Relaxed structures from a DFT study of Si on Hf's site next to Si on Hf's site in HfZrO4 (Pc); polar orthorhombic phase, Hf and Zr in alternate (001) planes

They can include metastable forms, forms that only their symmetry keeps from distorting, and reference structures, such as a clean host or a free molecule. Many lattices were held, and may come from another functional. Learned potentials proposed many of the starting structures, and made any amorphous part.

A supercell with the defect (22 Hf, 96 O, 2 Si and 24 Zr atoms), relaxed in r2SCAN:
144
Lattice="-5.2731 -10.1022 5.0861 -5.25 5.0511 -10.1482 5.2808 -5.0511 -10.1641" pbc="T T T"
Zr -0.055 -1.074 -17.956
O -1.36 0.195 -16.643
O -1.409 -4.882 -16.497
O -0.752 -2.233 -16.154
Hf 0.181 -3.843 -15.276
Hf -2.403 -1.152 -15.332
Hf -2.454 -6.196 -15.219
Si -4.957 -8.666 -15.13
O -1.177 0.183 -14.056
O -1.191 -4.843 -13.983
O -3.806 -0.188 -14.041
O -3.803 -5.215 -13.943
O -4.526 -7.911 -13.597
O 0.742 -2.793 -13.56
O -1.915 -7.251 -13.475
O -4.557 -2.856 -13.452
O -1.905 -2.171 -13.53
Zr -2.812 1.2 -12.751
Zr -2.712 -8.945 -12.698
Zr -5.384 -6.258 -12.667
Zr -0.183 -6.236 -12.72
Zr -2.779 -3.823 -12.688
Zr -0.14 -1.172 -12.749
Zr 2.433 -3.924 -12.633
O 0.845 -4.904 -11.678
O -4.039 -10.287 -11.44
O -1.406 -9.945 -11.373
O 3.275 -5.394 -11.435
O -4.108 -5.211 -11.381
O -1.578 -4.891 -11.382
O -4.032 -0.141 -11.436
O -1.425 0.21 -11.443
O -3.396 -7.862 -10.991
O -0.757 -2.213 -10.98
O -3.447 2.348 -10.988
O -0.749 -7.263 -10.907
O -5.987 -7.246 -10.872
O -3.4 -2.799 -10.91
O 1.901 -2.826 -10.868
O -6.005 -2.189 -10.857
Hf -5.066 -8.917 -10.19
Si 2.89 -6.458 -10.15
Hf 0.119 -3.859 -10.18
Hf -2.442 -1.167 -10.188
Hf -2.441 -11.318 -10.113
Hf 0.185 -8.871 -10.117
Hf -2.496 -6.24 -10.147
Hf -5.115 -3.873 -10.128
Hf -5.07 1.165 -10.142
O 1.722 -5.336 -9.268
O 4.381 -4.632 -9.141
O -3.802 -10.243 -8.909
O -1.149 -9.919 -8.863
O -3.799 -5.216 -8.856
O -1.13 -4.929 -8.879
O -3.804 -0.184 -8.912
O -1.16 0.136 -8.886
O -6.433 0.206 -8.863
O -6.447 -4.867 -8.84
O 3.342 -7.088 -8.566
O -4.532 -7.9 -8.392
O -7.166 -7.25 -8.359
O -1.917 -7.279 -8.382
O 0.753 -2.957 -8.365
O -1.877 -2.233 -8.428
O -4.487 2.213 -8.41
O -1.919 -12.269 -8.3
O 0.732 -7.925 -8.328
O -4.542 -2.863 -8.348
O -7.215 -2.191 -8.322
Zr 2.574 -3.95 -7.849
Zr -0.133 -11.305 -7.602
Zr -2.769 -8.938 -7.592
Zr 2.536 -8.844 -7.622
Zr -0.162 -6.281 -7.598
Zr -5.427 -6.247 -7.6
Zr -2.771 -3.856 -7.591
Zr -5.426 -1.206 -7.602
Zr -0.11 -1.244 -7.609
Zr -2.769 1.144 -7.594
Zr -8.133 -3.841 -7.502
O 1.264 -5.234 -6.482
O -4.061 -0.176 -6.364
O -4.053 -10.299 -6.339
O 1.23 -10.284 -6.322
O -1.396 -10.008 -6.302
O -4.091 -5.226 -6.29
O -6.82 -4.941 -6.272
O -1.423 -4.897 -6.321
O -1.398 0.165 -6.301
O -0.744 -2.241 -5.866
O -3.348 -7.914 -5.804
O 1.895 -7.882 -5.838
O -5.969 -7.297 -5.793
O -0.747 -7.287 -5.828
O 1.92 -2.866 -5.82
O -3.378 -2.829 -5.813
O -6.039 -2.247 -5.818
O -3.346 2.198 -5.837
O -0.684 -12.529 -5.733
O -8.708 -2.839 -5.677
Hf -5.071 -8.965 -5.07
Hf 0.182 -8.941 -5.07
Hf -2.465 -6.231 -5.05
Hf 0.217 -3.867 -5.116
Hf -2.453 -1.178 -5.055
Hf -2.431 -11.333 -5.049
Hf -7.642 -6.325 -4.956
Hf -5.089 -3.865 -5.028
O -3.834 -0.191 -3.872
O -3.805 -10.328 -3.799
O -1.165 -9.929 -3.787
O -8.953 -5.243 -3.802
O -3.777 -5.231 -3.759
O -1.175 -4.88 -3.807
O -6.364 -4.917 -3.748
O -1.196 0.204 -3.719
O -4.532 -7.938 -3.292
O -1.918 -7.246 -3.278
O -4.533 -2.87 -3.269
O 0.671 -2.855 -3.294
O -1.9 -2.221 -3.343
O -1.925 -12.256 -3.24
O -7.103 -7.296 -3.237
Zr -2.774 -8.933 -2.524
Zr -5.343 -6.266 -2.452
Zr -0.155 -6.238 -2.538
Zr -2.747 -3.836 -2.52
Zr -0.252 -1.17 -2.375
O -4.059 -10.296 -1.206
O -1.449 -9.919 -1.224
O -4.039 -5.132 -1.2
O -1.426 -4.861 -1.232
O -3.402 -7.856 -0.766
O -5.987 -7.272 -0.677
O -3.348 -2.646 -0.65
O -0.835 -2.229 -0.608
Hf -2.484 -11.3 0.024
Hf -2.478 -6.227 0.032
Hf -5.096 -8.955 0.056
O -3.794 -5.19 1.31
O -3.834 -10.297 1.386
O -4.539 -7.865 1.751
O -4.592 -9.853 3.936
